Crystal record: Li5AgSe4 (C2/m)

This crystal was derived from Li5CuO4 (C2/m; itself a constructed crystal) by replacing Cu by Ag, then replacing O by Se.

The geometry is from r2SCAN (VASP, 520 eV cutoff) under symmetry constraints. Single-point runs followed with TM (VASP). Values from PBEsol (VASP) and the machine-learned potential SevenNet-l3i5 follow a separate relaxation.

Computing times, on virtual CPUs of a shared Intel Xeon server
Method | k-points | One run
r2SCAN (VASP) | 6×6×5 | 6.9 min on 2 CPUs
PBEsol (VASP) | 6×6×5 | 4.9 min on 1 CPU
SCAN (VASP) | 6×6×5 | 8.3 min on 2 CPUs
TM (VASP) | 6×6×5 | 6.7 min on 2 CPUs
HSE06 (VASP) | 8×8×8 | 1.8 h on 16 CPUs
SevenNet-l3i5 | n/a | under 1 s on 1 CPU
One run is the wall time to compute the 10-atom cell from scratch, at fixed geometry with those k-points, plus any analysis of its bands, orbitals and charges, which differs between methods. HSE06 (VASP) takes its exact exchange from every second k-point along each axis.

Optical values are for the mean permittivity over polarisations, from direct transitions, broadened by 0.1 eV or more, and lack excitons, local fields and phonons. They have a k-mesh of their own (10×10×8), which can leave them a few per cent off. In tests on known crystals, the index and extinction at 193 nm were typically 0.1 off, and at times 0.6. TM is Tao and Mo's meta-GGA, which comes from an expansion of the density matrix. The density of states is a broadened average over interpolated bands, and can be 20% or more from the value at the Fermi level itself.

data_Li5AgSe4
_symmetry_space_group_name_H-M 'C2/m'
_symmetry_Int_Tables_number 12
_cell_length_a 6.025
_cell_length_b 12.444
_cell_length_c 6.057
_cell_angle_alpha 90
_cell_angle_beta 102.33
_cell_angle_gamma 90
loop_
_atom_site_label
_atom_site_fract_x
_atom_site_fract_y
_atom_site_fract_z
Li1 0 0 0
Li2 0 0.288 0
Li3 0 0.2179 0.5
Se1 0.2568 0.1396 0.2533
Ag1 0 0.5 0.5

Formation energy (eV/atom): r2SCAN gives −0.985, PBEsol gives −0.828, SevenNet-l3i5 gives −0.828
Volume per atom (Å³): r2SCAN gives 22.18, PBEsol gives 21.78, SevenNet-l3i5 gives 22.91
Reflectance at 589 nm (%): r2SCAN gives 21.0, PBEsol gives 17.9, TM gives 18.1
Refractive index at 589 nm: r2SCAN gives 1.38, PBEsol gives 1.41, TM gives 1.43
Extinction coefficient at 193 nm: r2SCAN gives 1.09, PBEsol gives 1.51, TM gives 1.43
Bulk modulus (GPa): SevenNet-l3i5 gives 26
Density of states at E_F (states/eV per atom): r2SCAN gives 0.13, PBEsol gives 0.16, TM gives 0.13

It has no band gap in r2SCAN, and the states at the Fermi level are mainly Se p.

At 0 K, SevenNet-l3i5 finds no imaginary vibration in a supercell of 80 atoms.